Relaxed structures: R-3c LaCuO3(10-14) on Fd-3m TiW(110) [bcc (110)]

2 cells of LaCuO3(10-14) on 3 of TiW(110), with [20-2-1] along [1-1-2]; the film is strained by +1.0% and +0.4% in the plane and −0.4% along its normal. The learned potential PET-MAD placed the film on the substrate, for up to three pairs of terminations. DFT then relaxed up to 6 Å on each side of the interface, with the rest of the substrate held and the rest of the film rigid, and the same atoms of each slab alone.

The interface (20 Cu, 20 La, 60 O, 36 Ti and 36 W atoms), relaxed in r2SCAN+rVV10:
172
Lattice="4.4839 6.3411 0 -8.9677 6.3411 0 0 0 40.32" pbc="T T F"
Ti -2.241 3.147 7.218
Ti -4.483 4.777 7.221
Ti 0.001 4.777 7.221
Ti -6.725 9.488 7.218
Ti -2.241 9.488 7.218
Ti -4.483 11.118 7.221
W 0 1.574 7.404
W -6.725 6.344 7.399
W -2.241 6.344 7.399
W 2.243 6.344 7.399
W -4.484 7.915 7.404
W 0 7.915 7.404
Ti -2.243 1.586 9.502
W -4.485 3.178 9.462
W -0.001 3.178 9.462
W -2.242 4.745 9.462
W 2.242 4.745 9.462
Ti -4.485 6.337 9.503
Ti -0.001 6.337 9.503
Ti -6.726 7.927 9.502
Ti -2.242 7.927 9.502
W -4.485 9.519 9.462
W -2.242 11.087 9.462
Ti -4.485 12.678 9.503
W 0 1.585 11.723
Ti -2.242 3.171 11.723
Ti 2.242 3.171 11.723
Ti -4.484 4.756 11.723
Ti 0 4.756 11.723
W -6.726 6.341 11.723
W -2.242 6.341 11.723
W 2.242 6.341 11.723
W -4.484 7.926 11.723
W 0 7.926 11.723
Ti -2.242 9.512 11.723
Ti -4.484 11.097 11.723
W -4.483 3.19 13.939
W -0.015 3.171 13.936
W -6.712 4.75 13.955
W 2.239 4.735 13.951
W -2.242 4.76 13.952
Ti -0.023 6.346 13.97
Ti -4.468 6.358 13.998
Ti -6.745 7.923 13.986
Ti -2.254 7.949 13.971
Ti 2.215 7.915 13.961
W -4.494 9.512 13.957
Ti -4.49 12.665 13.973
Ti -0.02 4.78 16.133
W -0.027 1.544 16.186
Ti -2.22 3.182 16.188
Ti -4.454 4.791 16.187
W 2.229 6.328 16.184
W -6.716 6.364 16.207
W -2.222 6.39 16.241
W -4.485 7.931 16.243
W 0.012 7.934 16.191
Ti -6.748 9.468 16.238
Ti -2.224 9.51 16.165
Ti -4.487 11.081 16.2
W -0.056 3.196 18.264
W -6.58 4.765 18.318
W -4.294 3.226 18.381
W 2.258 4.73 18.388
Ti 2.254 7.85 18.414
W -4.556 9.572 18.433
W -2.213 4.698 18.471
Ti -0.065 6.281 18.481
Ti -4.242 6.367 18.516
Ti -4.416 12.588 18.53
Ti -6.698 7.881 18.647
Ti -2.172 8.133 18.59
O -5.871 6.304 19.541
O 2.888 6.371 19.541
O 0.594 7.807 19.526
O 0.559 1.683 19.635
O 0.612 4.809 19.623
O -3.748 8.028 19.639
O -1.41 9.567 19.63
O -3.671 11.116 19.638
Cu -1.889 6.188 20.809
Cu -3.417 4.086 20.905
Cu -6.025 9.797 20.857
Cu -8.022 7.13 21.258
La -0.348 3.511 21.611
La 1.628 6.722 21.631
La -4.808 6.846 21.724
La -2.664 9.962 21.667
O -2.568 2.862 22.177
O 1.9 4.469 22.312
O -0.656 5.743 22.293
O -2.532 7.664 22.306
O -4.87 4.334 22.408
O -4.982 9.133 22.431
O -0.589 0.926 22.534
O -7.047 6.15 22.472
Cu -1.505 1.97 23.953
O -0.099 3.374 23.997
Cu 0.792 5.111 23.991
Cu -5.91 5.201 24
O 1.584 6.9 24.041
Cu -3.635 8.345 24.014
O -4.576 6.64 24.096
O -2.736 10.073 24.055
La -2.47 5.262 24.201
La -0.287 8.514 24.21
La -4.759 11.628 24.191
La -6.949 8.421 24.26
O -2.546 3.031 25.175
O 2.183 4.432 25.259
O -7.016 6.189 25.264
O -2.281 7.614 25.254
O -0.468 1.055 25.444
O -4.928 4.252 25.444
O -0.382 5.691 25.432
O -4.817 8.932 25.457
Cu -3.681 3.576 26.748
La -0.316 3.577 26.748
O -2.784 5.317 26.745
Cu -8.165 6.746 26.748
La -4.8 6.747 26.748
Cu -1.438 6.747 26.748
La 1.925 6.746 26.749
O -0.088 8.173 26.749
O -7.268 8.488 26.745
Cu -5.922 9.918 26.748
La -2.558 9.917 26.749
O -4.572 11.344 26.749
O -2.339 2.841 27.955
O 1.906 4.59 27.957
O -6.822 6.011 27.955
O -2.578 7.761 27.957
O -0.344 0.956 28.14
O -4.828 4.127 28.14
O -0.582 5.832 28.268
O -5.066 9.003 28.268
Cu -1.461 1.953 29.403
Cu -5.944 5.123 29.403
Cu 0.76 5.14 29.426
O 1.676 6.883 29.404
Cu -3.724 8.311 29.426
La -0.342 8.279 29.419
O -2.807 10.053 29.404
La -4.826 11.449 29.419
O -0.143 3.398 29.462
La -2.572 5.07 29.49
O -4.626 6.569 29.462
La -7.056 8.24 29.49
O 2.076 4.408 30.508
O -2.408 7.579 30.508
O -0.447 1.002 30.616
O -4.931 4.173 30.616
O -2.494 2.885 30.948
O -6.978 6.056 30.948
O -0.357 5.714 31.083
O -4.841 8.884 31.083
O -2.714 5.203 32.035
La 1.958 6.635 32.046
O -7.198 8.373 32.035
La -2.526 9.805 32.046
La -0.217 3.418 32.112
La -4.701 6.589 32.112
O -0.108 8.117 32.09
O -4.592 11.287 32.09
Cu -3.8 3.57 32.156
Cu -8.284 6.741 32.156
Cu -1.524 6.75 32.151
Cu -6.008 9.921 32.151
O -0.654 1.281 33.135
O -5.138 4.452 33.135
O 1.665 4.547 33.087
O -2.819 7.718 33.087

The strained slab of R-3c LaCuO3(10-14) alone (20 Cu, 20 La and 60 O atoms), relaxed in r2SCAN+rVV10:
100
Lattice="4.4839 6.3411 0 -8.9677 6.3411 0 0 0 25.92" pbc="T T F"
O -2.918 7.862 6.549
O -0.755 1.409 6.591
O -5.238 4.58 6.59
O 1.565 4.692 6.55
Cu -3.914 3.708 7.523
Cu -8.399 6.88 7.524
Cu -1.67 6.909 7.517
Cu -6.155 10.079 7.518
La -0.34 3.582 7.574
La -4.82 6.75 7.575
O -2.861 5.354 7.665
La 1.845 6.791 7.665
O -0.278 8.285 7.652
O -7.35 8.528 7.667
La -2.639 9.962 7.664
O -4.76 11.454 7.651
O -2.57 2.95 8.59
O -7.053 6.122 8.589
O -0.554 5.917 8.674
O -5.039 9.085 8.673
O 1.883 4.612 9.098
O -2.602 7.78 9.097
O -0.525 1.099 9.184
O -5.007 4.272 9.183
O -0.278 3.517 10.203
La -2.669 5.249 10.194
O -4.762 6.688 10.206
La -7.154 8.42 10.194
Cu -1.622 2.086 10.284
Cu 0.638 5.245 10.286
Cu -6.106 5.257 10.283
O 1.532 6.983 10.317
Cu -3.846 8.415 10.286
La -0.468 8.421 10.292
O -2.951 10.152 10.314
La -4.952 11.59 10.293
O -2.706 3.119 11.439
O -7.191 6.289 11.438
O 1.913 4.555 11.613
O -0.584 5.802 11.631
O -2.57 7.726 11.612
O -5.067 8.974 11.631
O -0.688 1.189 11.778
O -5.172 4.359 11.778
O 1.511 2.206 12.951
Cu -3.869 3.635 12.954
La -0.504 3.636 12.954
O -2.973 5.376 12.951
Cu -8.353 6.805 12.954
La -4.988 6.806 12.954
Cu -1.627 6.806 12.954
La 1.737 6.805 12.955
O -0.276 8.232 12.955
Cu -6.111 9.977 12.954
La -2.747 9.976 12.955
O -4.76 11.403 12.955
O -2.527 2.9 14.161
O 1.717 4.649 14.163
O -7.011 6.07 14.161
O -2.766 7.82 14.163
O -0.532 1.015 14.345
O -5.016 4.186 14.345
O -0.771 5.891 14.474
O -5.255 9.062 14.474
Cu -1.649 2.012 15.609
Cu -6.133 5.182 15.609
Cu 0.572 5.199 15.631
O 1.488 6.942 15.61
La -0.53 8.338 15.625
Cu -3.912 8.37 15.631
O -2.996 10.112 15.61
La -5.014 11.508 15.625
O -0.331 3.457 15.668
La -2.76 5.129 15.696
O -4.815 6.628 15.668
La -7.244 8.299 15.696
O 1.888 4.467 16.714
O -2.596 7.638 16.714
O -0.635 1.061 16.822
O -5.119 4.231 16.822
O -2.682 2.944 17.154
O -7.166 6.115 17.154
O -0.546 5.773 17.289
O -5.029 8.944 17.289
O -2.902 5.262 18.241
O -7.386 8.432 18.241
La -0.406 3.477 18.318
La -4.889 6.648 18.318
La 1.769 6.693 18.252
O -0.296 8.176 18.296
La -2.714 9.864 18.252
O -4.78 11.347 18.296
Cu -3.989 3.629 18.361
Cu -8.472 6.8 18.361
Cu -1.713 6.809 18.357
Cu -6.197 9.979 18.357
O -0.843 1.34 19.34
O -5.327 4.511 19.34
O 1.477 4.606 19.292
O -3.007 7.777 19.292

The interface (20 Cu, 20 La, 60 O, 36 Ti and 36 W atoms), relaxed in r2SCAN+rVV10:
172
Lattice="4.4839 6.3411 0 -8.9677 6.3411 0 0 0 40.32" pbc="T T F"
Ti -2.241 3.147 7.119
Ti -4.483 4.777 7.121
Ti 0.001 4.777 7.121
Ti -6.725 9.488 7.119
Ti -2.241 9.488 7.119
Ti -4.483 11.118 7.121
W 0 1.574 7.305
W -6.725 6.344 7.3
W -2.241 6.344 7.3
W 2.243 6.344 7.3
W -4.484 7.915 7.305
W 0 7.915 7.305
Ti -2.243 1.586 9.402
W -4.485 3.178 9.362
W -0.001 3.178 9.362
W -2.242 4.745 9.362
W 2.242 4.745 9.362
Ti -4.485 6.337 9.404
Ti -0.001 6.337 9.404
Ti -6.726 7.927 9.402
Ti -2.242 7.927 9.402
W -4.485 9.519 9.362
W -2.242 11.087 9.362
Ti -4.485 12.678 9.404
W 0 1.585 11.623
Ti -2.242 3.171 11.623
Ti 2.242 3.171 11.623
Ti -4.484 4.756 11.623
Ti 0 4.756 11.623
W -6.726 6.341 11.623
W -2.242 6.341 11.623
W 2.242 6.341 11.623
W -4.484 7.926 11.623
W 0 7.926 11.623
Ti -2.242 9.512 11.623
Ti -4.484 11.097 11.623
W -0.021 3.162 13.845
W -2.252 4.739 13.837
W -4.492 9.521 13.848
W -0.013 9.519 13.843
W 2.243 4.749 13.856
Ti -8.946 6.337 13.9
Ti -0.003 6.32 13.851
Ti -4.481 6.353 13.868
Ti -6.732 7.918 13.907
Ti -2.253 7.933 13.877
Ti 2.233 7.893 13.885
W -2.245 11.094 13.854
Ti -2.29 3.164 16.043
W -0.015 1.546 16.141
Ti 2.223 3.165 16.119
Ti -0.038 4.747 16.051
Ti -4.526 4.765 16.101
W -2.274 6.333 16.097
W 2.212 6.323 16.11
W -4.471 7.915 16.092
W -0.025 7.902 16.067
Ti -2.251 9.51 16.072
Ti -4.482 11.126 16.117
W -6.728 6.359 16.174
W -0.145 3.195 18.233
W -2.422 4.731 18.243
W 2.164 4.68 18.239
W -4.366 9.5 18.231
W -2.222 11.037 18.248
Ti 2.165 7.935 18.315
W -0.01 9.481 18.268
Ti 0.009 6.227 18.408
Ti -2.254 7.934 18.359
Ti 4.383 6.291 18.52
Ti -4.605 6.372 18.466
Ti -6.842 8.067 18.452
O 0.463 7.787 19.449
O -0.8 4.814 19.469
O -2.84 6.48 19.5
O -5.199 8.028 19.472
O 1.426 3.193 19.56
O -5.165 11.012 19.582
O -0.91 1.509 19.656
O -5.569 5.266 19.913
Cu -4.213 4.261 20.778
Cu 0.258 0.94 21.027
Cu 2.83 4.567 21.207
Cu -2.154 7.169 21.174
O -2.861 3.389 21.614
La -0.587 3.979 21.732
La 1.424 7.355 21.733
La -2.937 10.533 21.672
La -5.21 7.244 21.759
O -7.41 6.62 22.099
O -0.917 6.193 22.385
O -5.209 9.533 22.425
O -2.532 8.418 22.539
O 1.669 5.052 22.564
O -0.858 1.599 22.671
O -5.215 4.825 22.701
Cu -1.873 2.615 24.114
Cu -6.31 5.806 24.119
Cu 0.379 5.778 24.092
O -4.971 7.224 24.132
O 1.173 7.633 24.058
Cu -4.051 8.982 24.068
O -3.191 10.76 24.084
O -0.506 3.978 24.152
La 1.647 2.751 24.392
La -2.852 5.902 24.368
La 3.801 5.912 24.368
La -0.752 9.138 24.365
O -2.968 3.702 25.251
O -7.444 6.857 25.269
O 1.728 5.111 25.393
O -2.784 8.276 25.396
O -0.806 6.369 25.558
O -5.278 9.579 25.554
O -0.939 1.647 25.654
O -5.405 4.879 25.681
Cu 0.387 1.031 26.884
O 1.283 2.773 26.88
Cu -4.097 4.202 26.884
La -0.732 4.203 26.884
Cu 2.629 4.202 26.883
O 3.98 5.628 26.885
O -3.2 5.943 26.88
La -5.216 7.373 26.884
Cu -1.854 7.373 26.883
La 1.509 7.372 26.885
O -0.504 8.799 26.885
La -2.975 10.542 26.885
O -2.755 3.466 28.091
O 1.49 5.216 28.093
O -7.238 6.637 28.091
O -2.994 8.386 28.093
O -0.733 1.56 28.413
O -5.217 4.731 28.413
O -0.981 6.484 28.408
O -5.465 9.654 28.408
Cu -1.866 2.568 29.566
La 1.487 2.578 29.596
O -0.557 4.016 29.594
Cu -6.35 5.739 29.566
La -2.997 5.749 29.596
Cu 0.345 5.759 29.568
La 3.723 5.754 29.597
O -5.041 7.187 29.594
O 1.277 7.477 29.589
Cu -4.138 8.93 29.568
La -0.761 8.924 29.597
O -3.207 10.647 29.589
O -3.006 3.547 30.642
O 1.649 5.011 30.644
O -7.49 6.718 30.642
O -2.835 8.182 30.644
O -0.948 1.649 31.256
O -5.432 4.82 31.256
O -0.819 6.322 31.257
O -5.303 9.493 31.257
O 1.26 2.636 32.215
La -0.788 4.06 32.239
O 3.858 5.556 32.219
O -3.224 5.807 32.215
La -5.271 7.23 32.239
La 1.396 7.272 32.24
O -0.625 8.726 32.219
La -3.088 10.443 32.24
Cu 0.429 0.844 32.297
Cu -4.054 4.015 32.297
Cu 2.442 4.177 32.297
Cu -2.042 7.348 32.297
O -2.705 3.143 33.24
O 1.172 5.158 33.241
O -7.189 6.314 33.24
O -3.312 8.328 33.241

The strained slab of R-3c LaCuO3(10-14) alone (20 Cu, 20 La and 60 O atoms), relaxed in r2SCAN+rVV10:
100
Lattice="4.4839 6.3411 0 -8.9677 6.3411 0 0 0 25.92" pbc="T T F"
O -1.013 2.047 6.609
O -5.498 5.218 6.61
O -0.453 6.407 6.609
O -4.936 9.578 6.608
Cu 0.313 1.18 7.553
Cu 2.772 4.198 7.552
La -0.657 4.269 7.615
Cu -4.171 4.352 7.553
La -5.143 7.441 7.615
Cu -1.712 7.369 7.553
La 1.524 7.482 7.615
La -2.96 10.653 7.616
O 1.384 2.797 7.662
O 3.939 5.745 7.664
O -3.104 5.97 7.663
O -0.543 8.915 7.664
O -2.796 3.531 8.603
O 1.537 5.217 8.602
O -7.281 6.699 8.604
O -2.945 8.39 8.604
O -0.715 1.685 9.211
O -5.2 4.853 9.213
O -0.897 6.564 9.211
O -5.379 9.737 9.211
La 1.496 2.637 10.247
La -2.99 5.806 10.247
La 3.75 5.8 10.248
La -0.736 8.968 10.248
Cu -1.879 2.645 10.286
O -0.562 4.095 10.268
Cu -6.363 5.816 10.286
Cu 0.398 5.792 10.286
O -5.047 7.266 10.265
O 1.325 7.516 10.26
Cu -4.086 8.962 10.286
O -3.158 10.687 10.264
O -3.039 3.648 11.428
O 1.731 5.037 11.429
O -7.522 6.82 11.428
O -2.755 8.206 11.429
O -0.997 1.788 11.806
O -5.48 4.96 11.806
O -0.704 6.344 11.805
O -5.189 9.513 11.805
Cu 0.347 1.004 12.948
O 1.243 2.746 12.944
Cu -4.137 4.175 12.948
La -0.772 4.176 12.947
Cu 2.589 4.175 12.947
O 3.94 5.602 12.949
O -3.241 5.916 12.944
La -5.256 7.346 12.947
Cu -1.894 7.346 12.947
La 1.469 7.345 12.948
O -0.544 8.772 12.949
La -3.015 10.516 12.948
O -2.795 3.44 14.155
O 1.45 5.189 14.156
O -7.279 6.61 14.155
O -3.034 8.36 14.156
O -0.773 1.533 14.476
O -5.257 4.704 14.476
O -1.021 6.457 14.472
O -5.505 9.628 14.472
Cu -1.907 2.541 15.629
Cu -6.39 5.712 15.629
Cu 0.305 5.732 15.632
Cu -4.178 8.903 15.632
La 1.447 2.551 15.659
O -0.597 3.989 15.658
La -3.037 5.722 15.659
La 3.683 5.727 15.661
O -5.081 7.16 15.658
O 1.237 7.45 15.652
La -0.801 8.897 15.661
O -3.247 10.62 15.652
O -3.046 3.521 16.706
O 1.609 4.985 16.707
O -7.53 6.691 16.706
O -2.875 8.155 16.707
O -0.988 1.623 17.319
O -5.472 4.793 17.319
O -0.859 6.295 17.32
O -5.343 9.466 17.32
O 1.22 2.61 18.278
La -0.828 4.033 18.302
O 3.818 5.529 18.283
O -3.264 5.78 18.278
La -5.312 7.204 18.302
La 1.356 7.245 18.304
O -0.665 8.7 18.283
La -3.128 10.416 18.304
Cu 0.389 0.817 18.361
Cu -4.095 3.988 18.361
Cu 2.402 4.151 18.361
Cu -2.082 7.321 18.361
O -2.745 3.117 19.303
O 1.132 5.131 19.305
O -7.229 6.287 19.303
O -3.352 8.302 19.305
